Relaxed surfaces of NbCu3S4 (P-43m)

Miller indices refer to the conventional cell with roughly a = 5.5 Å. A slab's termination, or an adsorbate's site, needn't be the most stable one. Unless it was free, the lattice is the bulk crystal's, which may come from another functional.

A (100) slab (18 Cu, 6 Nb and 24 S atoms), relaxed in r2SCAN:
48
Lattice="7.7552 0 0 0 7.7552 0 0 0 31.2313" pbc="T T F"
Cu 0 0 7.682
S 0 1.893 8.837
S 3.878 1.902 8.836
S 0 5.862 8.837
S 3.878 5.853 8.836
Nb 3.878 3.878 10.007
Nb 0 0 10.231
Cu 1.995 1.886 10.17
Cu 5.76 1.886 10.17
Cu 1.995 5.87 10.17
Cu 5.76 5.87 10.17
S 2.013 3.878 11.407
S 5.742 3.878 11.407
S 1.891 0 11.542
S 5.864 0 11.542
Cu 3.878 3.878 12.801
Cu 0 0 12.937
S 3.878 1.984 14.246
S 3.878 5.772 14.246
S 0 1.88 14.319
S 0 5.875 14.319
Cu 1.959 1.919 15.616
Cu 5.797 1.919 15.616
Nb 3.878 3.878 15.564
Cu 1.959 5.836 15.616
Cu 5.797 5.836 15.616
Nb 0 0 15.667
S 1.997 3.878 16.912
S 5.758 3.878 16.912
S 1.894 0 16.985
S 5.861 0 16.985
Cu 3.878 3.878 18.294
Cu 0 0 18.431
S 3.878 1.986 19.689
S 3.878 5.769 19.689
S 0 1.864 19.824
S 0 5.891 19.824
Nb 3.878 3.878 21.001
Cu 1.992 1.883 21.062
Cu 5.763 1.883 21.062
Cu 1.992 5.873 21.062
Cu 5.763 5.873 21.062
Nb 0 0 21.224
S 1.975 0 22.396
S 5.78 0 22.396
S 1.985 3.878 22.394
S 5.771 3.878 22.394
Cu 3.878 3.878 23.55

A (100) slab (9 Cu, 3 Nb and 12 S atoms), relaxed in r2SCAN with the first 8 atoms held:
24
Lattice="5.4838 0 0 0 5.4838 0 0 0 29.8235" pbc="T T F"
S 4.15 1.334 12.874
S 1.334 4.15 12.874
Nb 0 0 14.208
Cu 2.742 0 14.208
Cu 0 2.742 14.208
S 1.334 1.334 15.542
S 4.15 4.15 15.542
Cu 0 0 16.95
S 4.1 1.384 7.524
S 1.384 4.1 7.524
Nb 0 0 8.699
Cu 2.742 0 8.779
Cu 0 2.742 8.779
S 1.321 1.321 10.094
S 4.163 4.163 10.094
Cu 0 0 11.462
S 4.142 1.342 18.374
S 1.342 4.142 18.374
Nb 0 0 19.669
Cu 2.742 0 19.722
Cu 0 2.742 19.722
S 1.336 1.336 21.096
S 4.147 4.147 21.096
Cu 0 0 22.253

A (110) slab (9 Cu, 3 Nb and 12 S atoms), relaxed in r2SCAN:
24
Lattice="5.4838 0 0 0 7.7552 0 0 0 26.4129" pbc="T T F"
S 1.415 4.124 7.437
Cu 0.155 5.892 7.782
S 4.085 2.009 9.34
Nb 5.478 3.817 9.279
Cu 2.735 3.915 9.354
S 4.15 5.78 9.413
Cu 5.401 1.903 11.248
S 1.3 3.803 11.196
Cu 0.023 5.733 11.29
S 1.312 7.715 11.322
S 4.116 1.835 13.206
S 4.144 5.815 13.206
Cu 2.72 7.702 13.206
Nb 5.463 7.715 13.206
Cu 0.023 5.733 15.123
S 1.312 7.715 15.091
Cu 5.401 1.903 15.165
S 1.3 3.803 15.217
S 4.15 5.78 16.999
S 4.085 2.009 17.073
Nb 5.478 3.817 17.134
Cu 2.735 3.915 17.059
Cu 0.155 5.892 18.631
S 1.415 4.124 18.976

A (111) slab (12 Cu, 4 Nb and 16 S atoms), relaxed in r2SCAN with the first 16 atoms held:
32
Lattice="7.7552 0 0 3.8776 6.7162 0 0 0 25.8612" pbc="T T F"
Cu 3.878 0 10.556
Cu 1.939 3.358 10.556
Cu 5.816 3.358 10.556
S 7.755 4.477 11.284
S 1.991 1.149 11.369
S 5.764 1.149 11.369
S 3.878 4.417 11.369
Nb 3.878 2.239 12.139
Cu 1.939 1.119 13.722
Cu 5.816 1.119 13.722
Cu 3.878 4.477 13.722
S 3.878 2.239 14.45
S 7.755 2.179 14.535
S 5.764 5.627 14.535
S 9.746 5.627 14.535
Nb 0 0 15.305
S 0 0 7.145
Cu 7.755 2.084 7.748
Cu 5.683 5.674 7.748
Cu 9.828 5.674 7.748
S 5.862 3.385 8.204
S 9.648 3.385 8.204
S 7.755 6.663 8.204
Nb 7.755 4.477 8.963
Cu 7.755 2.299 16.866
Cu 5.868 5.567 16.866
Cu 9.642 5.567 16.866
S 0 0 17.61
S 5.931 3.424 17.718
S 9.58 3.424 17.718
S 7.755 6.584 17.718
Nb 7.755 4.477 18.53

A (311) slab (21 Cu, 7 Nb and 28 S atoms), relaxed in r2SCAN with the first 20 atoms held:
56
Lattice="7.7552 0 0 3.8776 12.8606 0 0 0 26.3095" pbc="T T F"
Cu 3.878 0 11.077
Cu 1.939 6.43 11.077
Cu 5.816 6.43 11.077
Nb 7.755 4.677 11.904
S 3.878 7.046 12.261
S 7.755 6.952 12.306
S 1.991 0.6 12.35
S 5.764 0.6 12.35
Cu 1.939 2.923 12.73
Cu 5.816 2.923 12.73
Cu 3.878 9.353 12.73
Nb 3.878 1.169 13.557
S 7.755 3.539 13.915
S 3.878 3.445 13.959
S 5.764 9.953 14.004
S 9.746 9.953 14.004
Cu 7.755 5.846 14.384
Cu 5.816 12.276 14.384
Cu 9.694 12.276 14.384
Nb 3.878 10.522 15.21
S 5.741 11.324 7.506
S 9.77 11.324 7.506
S 7.755 1.845 7.96
Cu 3.878 7.156 7.979
Cu 1.776 0.611 8.221
Cu 5.979 0.611 8.221
Nb 7.755 11.752 8.529
S 5.777 7.666 9.032
S 9.733 7.666 9.032
S 3.878 1.159 9.062
Cu 5.768 10.058 9.43
Cu 9.743 10.058 9.43
Cu 7.755 3.203 9.645
Nb 3.878 8.237 10.285
S 7.755 10.58 10.562
S 1.868 4.073 10.684
S 5.887 4.073 10.684
S 3.878 10.498 10.711
S 3.878 0.023 15.568
S 3.878 12.839 15.627
S 5.888 6.467 15.672
S 9.623 6.467 15.672
Cu 3.878 2.371 16.039
Cu 5.863 8.795 16.028
Cu 9.647 8.795 16.028
Nb 7.755 7.013 16.952
S 7.755 9.297 17.248
S 2.053 2.891 17.327
S 5.702 2.891 17.327
S 3.878 9.4 17.267
Cu 3.878 11.622 17.497
Cu 1.959 5.17 17.628
Cu 5.796 5.17 17.628
Nb 3.878 3.427 18.549
S 3.878 5.655 18.845
S 7.755 5.699 18.82
